Computed properties of FrTl2TaO4 (I-42m)

This crystal was modelled from FrK2TaO4 (I-42m; itself a constructed crystal) by replacing K by Tl.

Structure relaxed by HSE06 in our DFT code. Relaxed separately: r2SCAN (our DFT code), the machine-learned potential PET-MAD-S 1.6 and MS1 (VASP).

Computing times, on virtual CPUs of a shared Intel Xeon server
Method | k-points | One run
HSE06 (our DFT code) | 5×5×5 | 96 s on 4 CPUs
r2SCAN (our DFT code) | 5×5×5 | 75 s on 1 CPU
MS1 (VASP) | 5×5×5 | not given
mBJ (VASP) | 5×5×5 | not given
HISS (our DFT code) | 3×3×3 | 1.7 min on 1 CPU
PET-MAD-S 1.6 | n/a | under 1 s on 1 CPU
One run is the wall time to compute the 8-atom cell from scratch, at fixed geometry with those k-points, plus any analysis of its bands, orbitals and charges, which differs between methods. Semilocal runs correct the energies, forces and stresses of HISS (our DFT code) for a coarse k-mesh, and a single run's time leaves them out.

Spin-orbit coupling is left out of the properties listed below, though the crystal holds Tl. MS1 is a meta-GGA “made simple”, with one fitted parameter. MS1 typically makes a semiconductor's gap 0.6 eV too narrow.

Property | Method and value
Band gap (eV) | HSE06 gives 2.02, r2SCAN gives 1.39, MS1 gives 1.39
Formation energy (eV/atom) | HSE06 gives −1.784, r2SCAN gives −1.938, MS1 gives −1.821
Volume per atom (Å³) | HSE06 gives 23.55, r2SCAN gives 22.93, PET-MAD-S 1.6 gives 22.88, MS1 gives 23.48
Bulk modulus (GPa) | PET-MAD-S 1.6 gives 37
Harmonic-mean electron mass (m_e) | r2SCAN gives 0.444, MS1 gives 0.461
Harmonic-mean hole mass (m_e) | r2SCAN gives 0.82, MS1 gives 0.84
Highest TO phonon at Γ (cm⁻¹) | HSE06 gives 836, r2SCAN gives 824, PET-MAD-S 1.6 gives 829

In HSE06 the gap is indirect. LDA in the program VASP disagrees on the band gap, giving 0.69 eV.

At 0 K, HSE06 finds it unstable, with imaginary vibration at the zone centre (down to 54i cm⁻¹).

The crystal is tetragonal (I-42m). Its primitive cell in extended XYZ format, in Å:
8
Lattice="-3.3524 3.3524 4.1917 3.3524 -3.3524 4.1917 3.3524 3.3524 -4.1917" pbc="T T T"
O 1.077 1.077 3.13
O 1.077 -1.077 5.254
O 2.276 2.276 -1.062
O -1.077 1.077 5.254
Tl 0 3.352 2.096
Tl 3.352 0 2.096
Ta 0 0 4.192
Fr 0 0 0

Fr has 8 O at 3.39 to 3.48 Å; Ta has 4 O at 1.86 Å; Tl has 4 O at 2.72 Å.